Relaxed point defects in LaYO3 (Pnma)

Each is one defect in a periodic cell, named by the atoms that it adds and removes. Nearby atoms may have rearranged, and its site needn't be the most stable one. Unless it was free, the lattice is the bulk crystal's, which may come from another functional.

N in place of one O atom (La16NO47Y16, charge -1), loosely relaxed in r2SCAN:
80
Lattice="0 0 11.7679 -6.0896 -8.5273 5.884 6.0896 -8.5273 5.884" pbc="T T T"
La -0.327 -2.257 3.015
O 1.09 -3.871 3.995
O -1.881 -3.726 4.763
O -0.365 -6.445 5.111
Y -0.014 -0.055 5.833
La -2.746 -6.405 5.949
Y -0.008 -4.309 5.918
La 3.349 -6.38 5.979
O 0.352 -2.184 6.629
O -4.132 -8.054 6.922
O 1.86 -7.927 7
O 1.88 -4.839 7.006
O -1.209 -5.036 7.638
O 4.869 -7.773 7.651
O -1.087 -8.168 7.781
O 3.385 -10.636 8.044
O -2.67 -10.714 8.082
La 0.295 -6.521 8.744
Y 2.988 -12.779 8.819
Y -3.097 -8.569 8.823
Y 3.094 -8.509 8.793
Y -3.029 -4.278 8.8
Y 2.996 -4.226 8.846
La -0.296 -10.512 8.917
La -0.321 -2.004 8.906
O -3.373 -6.471 9.532
O 2.677 -6.359 9.567
O 1.147 -8.934 9.921
O 1.216 -12.048 9.983
O -4.875 -9.283 9.979
O 1.2 -3.525 9.984
O 4.246 -9.192 10.58
O -1.844 -3.634 10.586
O -1.904 -12.212 10.665
O -1.87 -9.097 10.658
O -0.361 -14.886 10.986
O -0.377 -6.359 11.006
Y 0.004 -12.766 11.718
La 2.745 -10.688 11.661
La -3.342 -10.643 11.712
Y -0.015 -4.225 11.718
Y -0.008 -17.006 11.81
Y -0.004 -8.493 11.815
La -2.787 -6.426 11.822
La 3.327 -6.317 11.84
O 0.383 -10.624 12.499
O 0.343 -2.092 12.523
O 1.894 -13.366 12.81
O -4.192 -8.029 12.838
O 1.847 -7.872 12.919
O 1.839 -4.81 12.897
O -1.235 -7.77 13.53
O -1.154 -13.197 13.606
O 4.975 -8.153 13.631
O -1.159 -4.685 13.603
O 3.399 -10.684 13.923
O -2.699 -10.633 13.968
La 0.296 -6.265 14.614
La 0.297 -14.698 14.714
Y -2.99 -8.521 14.701
Y 3.004 -8.528 14.703
La -0.234 -10.83 14.797
O -3.401 -6.375 15.463
O 2.67 -6.428 15.486
N 1.096 -12.431 15.777
O -4.98 -8.924 15.761
O 1.245 -9.248 15.889
O -1.877 -9.127 16.534
O 4.23 -9.099 16.515
O -1.972 -12.317 16.635
O -0.396 -14.986 16.937
La 2.732 -10.663 17.504
La -3.36 -10.652 17.598
Y 0.009 -8.564 17.611
Y -0.008 -12.811 17.704
O 0.369 -10.687 18.437
O 1.816 -13.491 18.848
O -1.258 -13.574 19.455
La 0.311 -15.06 20.484
Y -3.007 -12.818 20.601

N in place of one O atom (La16NO47Y16, charge +1), loosely relaxed in r2SCAN:
80
Lattice="0 0 11.7679 -6.0896 -8.5273 5.884 6.0896 -8.5273 5.884" pbc="T T T"
Y 2.993 -4.195 2.987
La -0.291 -1.988 3.021
O 1.193 -3.535 4.114
O -1.987 -3.906 4.894
O -0.366 -6.383 5.122
Y 0.026 -4.25 5.869
La 3.34 -6.547 5.983
La -2.753 -6.242 6.029
O 0.354 -2.133 6.631
O 1.931 -8.311 6.904
O -4.255 -7.838 7.043
O 1.796 -5.017 7.04
O -1.194 -7.794 7.591
O 4.937 -8.206 7.726
O -1.211 -4.665 7.768
O -2.651 -10.582 8.025
O 3.394 -10.773 8.207
Y -2.983 -8.474 8.776
La 0.219 -6.243 8.774
Y 3.066 -4.337 8.791
Y 2.981 -8.602 8.887
La -0.291 -2.276 8.912
La -0.393 -10.811 9.136
O 2.606 -6.5 9.542
O -3.399 -6.303 9.627
O -4.942 -8.933 9.891
O 1.128 -3.888 9.908
O 1.101 -12.395 9.995
O 1.207 -9.31 10.012
O -1.82 -12.065 10.644
O 4.245 -9.2 10.646
O -1.817 -9.1 10.576
O -1.73 -3.555 10.585
O -0.387 -6.41 11.04
O -0.383 -14.918 11.108
La 2.74 -10.741 11.697
La -3.36 -10.515 11.727
Y 0.041 -8.525 11.75
Y 6.051 -8.512 11.811
La 3.293 -6.317 11.774
Y -0.022 -4.297 11.812
Y -0.056 -12.793 11.912
La -2.752 -6.488 11.902
O 0.367 -10.648 12.537
O 0.321 -2.149 12.522
O -4.122 -8.173 12.81
O 1.866 -7.839 12.849
O 1.896 -4.753 12.904
O 1.81 -13.297 13.032
O 4.876 -7.681 13.504
O -1.283 -4.999 13.516
O -1.278 -13.628 13.552
O -1.181 -8.075 13.599
O 3.423 -10.568 13.938
O -2.669 -10.743 13.982
La 0.308 -15.121 14.576
Y 3.099 -8.446 14.638
La 0.327 -6.485 14.609
Y -3.032 -4.357 14.741
Y 2.962 -12.666 14.835
La -0.312 -10.404 14.816
Y -3.104 -8.555 14.773
O -3.485 -6.482 15.531
O 2.781 -6.292 15.48
O 1.042 -8.635 15.582
O -4.851 -9.325 15.897
N 1.326 -11.701 16.216
O -1.84 -9.236 16.522
O 4.252 -8.954 16.486
O -1.985 -12.467 16.632
O -0.368 -14.96 16.832
O 0.612 -10.813 17.227
La -3.36 -10.792 17.546
Y 0.008 -12.955 17.639
Y -6.012 -8.543 17.605
Y -0.008 -8.449 17.567
La 3.014 -10.527 17.662
O 1.778 -13.538 18.883
O -1.051 -13.016 19.598
La 0.224 -14.735 20.629

N in place of one O atom (La16NO47Y16, charge +3), loosely relaxed in r2SCAN:
80
Lattice="0 0 11.7679 -6.0896 -8.5273 5.884 6.0896 -8.5273 5.884" pbc="T T T"
La -0.257 -2.053 3.079
O 1.245 -3.565 4.107
O -1.802 -3.529 4.751
O -0.244 -6.357 5.114
La -2.492 -6.512 5.868
Y 0.012 -4.189 5.878
La 3.275 -6.295 5.991
O 0.421 -2.072 6.644
O 1.856 -4.726 7.042
O 1.76 -7.775 7.097
O -4.386 -7.646 7.173
O 4.741 -7.884 7.588
O -1.223 -4.9 7.625
O -1.198 -7.916 7.706
N -3.908 -6.476 7.921
O -2.717 -10.642 8.031
O 3.468 -10.636 8.078
La 0.316 -6.374 8.688
Y -2.981 -8.663 8.83
Y 2.979 -8.539 8.782
Y -2.996 -4.195 8.773
Y 3.079 -12.734 8.906
La -0.268 -10.775 8.928
La -0.243 -2.042 8.904
O 2.759 -6.368 9.587
O -4.937 -8.846 9.888
O 1.23 -12.233 10.046
O 1.201 -9.187 9.991
O 1.205 -3.585 10.021
O -1.854 -9.202 10.599
O 4.233 -8.921 10.636
O -1.875 -12.279 10.692
O -1.93 -3.949 10.655
O -0.433 -14.955 10.977
O -0.361 -6.436 10.988
La 2.762 -10.483 11.64
Y -0.027 -12.861 11.768
La -3.293 -10.733 11.752
Y -0.026 -8.563 11.751
Y -6.025 -8.486 11.832
La 3.294 -6.521 11.845
Y 0.052 -4.261 11.785
La -2.606 -6.285 12.133
O 0.412 -10.764 12.557
O 0.42 -2.093 12.581
O 1.903 -8.113 12.873
O -4.201 -7.827 12.949
O 1.85 -4.944 12.925
O 1.709 -13.826 13.075
O -1.197 -7.89 13.546
O -1.271 -13.345 13.559
O -1.183 -4.894 13.571
O 4.975 -8.044 13.69
O 3.396 -10.725 13.95
O -2.642 -10.622 14.02
La 0.347 -6.425 14.609
Y -3.025 -8.51 14.728
Y 3.046 -4.274 14.703
La -0.104 -14.956 14.777
Y -3.072 -12.748 14.753
La -0.239 -10.754 14.791
Y 3.057 -8.566 14.771
O -3.349 -6.353 15.412
O 2.685 -6.419 15.443
O 1.177 -12.423 15.78
O 1.189 -9.196 15.864
O -4.877 -9.076 15.906
O -1.794 -12.109 16.502
O 4.285 -9.326 16.487
O -1.965 -8.867 16.692
O -0.416 -14.88 17.097
La -3.341 -10.646 17.489
La 2.789 -10.84 17.615
Y 5.982 -8.522 17.634
Y -0.006 -12.769 17.707
Y 0.071 -8.577 17.683
O 0.43 -10.646 18.439
O 1.987 -13.192 18.741
O -1.048 -13.194 19.628
La 0.315 -14.914 20.536

N in place of one O atom (La16NO47Y16, atomic moments summing to 0.7 μB), relaxed in r2SCAN:
80
Lattice="0 0 11.7679 -6.0896 -8.5273 5.884 6.0896 -8.5273 5.884" pbc="T T T"
La -0.309 -2.268 3.03
O 1.137 -3.843 4.017
O -1.843 -3.673 4.735
O -0.347 -6.434 5.099
Y 6.057 -8.512 5.938
La -2.743 -6.458 5.906
Y 0.005 -4.304 5.909
Y 0.002 -0.035 5.853
La 3.329 -6.39 5.957
O 0.373 -2.167 6.646
O -4.202 -7.991 6.992
O 1.841 -7.907 7.016
O 1.929 -4.79 6.978
O -1.17 -5.064 7.625
O 4.857 -7.778 7.661
O -1.118 -8.148 7.774
O -2.694 -10.702 8.085
O 3.409 -10.617 8.06
Y -2.928 -4.318 8.735
Y 2.996 -12.756 8.816
Y -3.098 -8.547 8.844
Y 3.083 -8.513 8.803
La 0.313 -6.56 8.751
La -0.32 -10.506 8.932
Y 3.003 -4.23 8.851
La -0.312 -1.993 8.913
O -3.431 -6.414 9.576
O 2.693 -6.345 9.582
O 1.129 -8.921 9.918
O 1.214 -12.045 9.973
O -4.883 -9.259 9.991
O 1.242 -3.488 9.997
O -1.874 -12.223 10.645
O 4.207 -9.103 10.637
O -1.822 -3.673 10.573
O -1.879 -9.117 10.661
O -0.372 -14.903 11.028
O -0.369 -6.372 11.009
Y 0.026 -12.778 11.72
La -3.341 -10.693 11.684
La 2.75 -10.677 11.668
Y 0.02 -4.235 11.718
Y -0.019 -8.511 11.819
La -2.75 -6.375 11.852
La 3.32 -6.429 11.857
O 0.37 -10.64 12.521
O 0.363 -2.105 12.531
O 1.943 -13.345 12.787
O -4.238 -7.92 12.884
O 1.842 -7.931 12.924
O 1.867 -4.86 12.882
O -1.238 -7.768 13.534
O 4.941 -8.143 13.635
O -1.13 -4.676 13.609
O -1.088 -13.161 13.66
O 3.419 -10.711 13.923
O -2.638 -10.61 13.96
La 0.302 -6.269 14.604
La 0.277 -14.791 14.669
Y 2.979 -8.579 14.729
Y -3.006 -8.503 14.68
La -0.294 -10.868 14.777
O -3.426 -6.347 15.42
O 2.676 -6.45 15.471
N 1.177 -12.401 15.808
O -4.996 -8.895 15.769
O 1.194 -9.306 15.874
O 4.207 -9.121 16.539
O -1.875 -12.166 16.553
O -1.947 -8.995 16.581
O -0.381 -14.946 16.92
La 2.735 -10.738 17.541
La -3.351 -10.606 17.591
Y 0.011 -8.566 17.613
Y -0.071 -12.8 17.762
O 0.333 -10.679 18.445
O 1.933 -13.267 18.684
O -1.236 -13.574 19.46
La 0.275 -15.108 20.546
Y -3.01 -12.823 20.586

N in place of one O atom (La16NO47Y16, charge +2, atomic moments summing to 0.8 μB), loosely relaxed in r2SCAN:
80
Lattice="0 0 11.7679 -6.0896 -8.5273 5.884 6.0896 -8.5273 5.884" pbc="T T T"
La -0.234 -2.223 2.996
O 1.158 -3.805 4.045
O -1.937 -3.936 4.877
O -0.299 -6.537 5.09
Y -6.046 -8.48 5.883
La 3.3 -6.56 5.894
Y 0.046 -4.358 5.898
La -2.734 -6.276 5.975
O 0.351 -2.192 6.555
O 1.957 -8.207 6.874
O -4.291 -7.764 7.067
O 1.815 -5.065 7.068
O -1.197 -8.033 7.635
O 4.865 -7.896 7.682
O -1.187 -4.947 7.71
O -2.766 -10.652 8.1
O 3.476 -10.665 8.314
Y -3.093 -8.5 8.785
La 0.291 -6.528 8.76
Y 2.997 -4.342 8.8
Y -2.918 -4.216 8.823
Y 3.057 -8.52 8.895
La -0.174 -2.105 8.864
La -0.343 -10.611 8.978
O 2.673 -6.407 9.606
O -3.503 -6.275 9.605
O 1.036 -8.898 9.823
O 1.173 -12.181 9.943
O -4.934 -9.119 9.935
O 1.251 -3.615 9.983
O -1.864 -12.124 10.615
O -1.741 -3.499 10.552
O -1.961 -8.939 10.68
O 4.121 -9.049 10.755
O -0.384 -14.883 11.008
O -0.412 -6.346 11.011
La -3.394 -10.581 11.602
Y -0.02 -12.792 11.727
La 2.766 -10.782 11.671
Y 6.047 -8.534 11.738
Y -0.005 -4.25 11.72
Y 0.02 -8.467 11.768
La -2.798 -6.494 11.833
La 3.363 -6.367 11.857
O 0.325 -10.606 12.395
O 0.307 -2.085 12.515
O 1.912 -4.757 12.847
O 1.908 -13.208 12.904
O -4.265 -7.988 12.918
O 1.8 -7.87 12.988
O -1.172 -7.977 13.616
O 4.912 -7.944 13.598
O -1.137 -4.704 13.606
O -1.047 -13.123 13.716
O -2.87 -10.677 13.9
O 3.527 -10.662 13.875
La -0.601 -10.725 14.541
La 0.264 -14.932 14.587
Y 3.114 -8.58 14.633
La 0.28 -6.29 14.574
Y -3.061 -8.503 14.743
Y -3.064 -4.296 14.719
O 2.614 -6.481 15.433
O -3.425 -6.407 15.476
O 1.349 -9.96 15.908
O -4.904 -9.078 15.858
N 1.37 -11.355 15.994
O -1.777 -9.307 16.407
O -1.857 -12.291 16.52
O 4.171 -8.914 16.571
O -0.321 -14.899 16.882
La -3.336 -10.773 17.542
Y 0.014 -12.748 17.717
Y -0.048 -8.666 17.674
La 2.999 -10.555 17.787
O 0.356 -10.712 18.537
O 1.888 -13.414 18.752
O -1.167 -13.391 19.433
La 0.307 -14.945 20.499
Y -3.025 -12.811 20.602

One O vacancy (La16O47Y16), relaxed in HSE06:
79
Lattice="0 0 -11.7275 6.068 8.5307 5.8638 6.068 -8.5307 -5.8638" pbc="T T T"
La 6.371 -6.442 -14.71
Y 3.068 -4.258 -14.621
O 4.281 -3.509 -12.909
O 5.717 -6.352 -12.456
La 8.862 -2.164 -11.76
La 2.736 -2.016 -11.819
Y 6.019 -4.209 -11.707
Y 6.117 0.019 -11.685
O 6.458 -2.099 -10.947
O 1.943 0.397 -10.675
O 7.922 0.7 -10.56
O 7.877 -4.754 -10.527
O 4.866 -4.844 -9.941
O 10.996 0.501 -9.903
O 4.907 0.631 -9.905
O 3.421 -2.163 -9.564
O 9.474 -2.125 -9.489
La 6.368 -6.339 -8.892
La 6.374 2.176 -8.852
Y 3.068 -0.038 -8.774
Y 9.098 0.03 -8.796
La 5.786 -2.17 -8.668
O 2.697 2.109 -8.106
O 8.74 2.147 -8.005
O 1.162 -0.51 -7.679
O 7.226 4.779 -7.658
O 7.236 -3.705 -7.637
O 7.258 -0.617 -7.649
O 4.186 -3.822 -6.956
O 4.262 -0.754 -7.034
O 10.255 -0.453 -6.932
O 4.138 4.703 -6.915
O 5.711 -6.444 -6.623
O 5.656 2.088 -6.603
La 8.791 -2.028 -5.951
La 2.751 -2.249 -5.944
Y 6.024 -0.015 -5.873
Y 6.106 -4.304 -5.813
Y 0.043 0.026 -5.824
La 3.237 2.341 -5.844
Y 6.089 4.227 -5.818
La 9.415 2.02 -5.739
O 6.418 -2.173 -5.094
O 6.424 6.347 -5.089
O 7.975 0.435 -4.772
O 7.922 -4.983 -4.705
O 1.851 0.742 -4.71
O 7.868 3.516 -4.675
O 4.846 -4.952 -4.082
O 10.959 0.633 -4.048
O 4.854 3.603 -4.049
O 5.006 0.407 -3.936
O 9.484 -2.16 -3.697
O 3.386 -2.117 -3.685
Y 3.012 0.039 -2.958
La 6.37 2.085 -3.009
Y 9.075 4.248 -2.951
La 5.711 -1.989 -2.864
Y 9.129 -0.035 -2.899
Y 3.058 4.272 -2.865
La 5.772 6.466 -2.827
O 8.724 2.105 -2.165
O 2.667 2.136 -2.135
O 1.216 -0.662 -1.797
O 7.27 -0.601 -1.767
O 7.263 4.917 -1.789
O 10.358 -0.733 -1.186
O 4.191 -0.455 -1.083
O 4.247 4.978 -1.124
O 5.714 2.171 -0.743
Y 6.052 4.295 -0.009
La 3.351 2.013 0.101
La 9.412 2.235 0.096
O 6.463 6.443 0.771
O 7.976 3.809 1.097
O 4.954 3.751 1.859
Y 3.04 4.255 2.881
La 5.796 6.339 3.027
Y 6.059 8.507 5.844
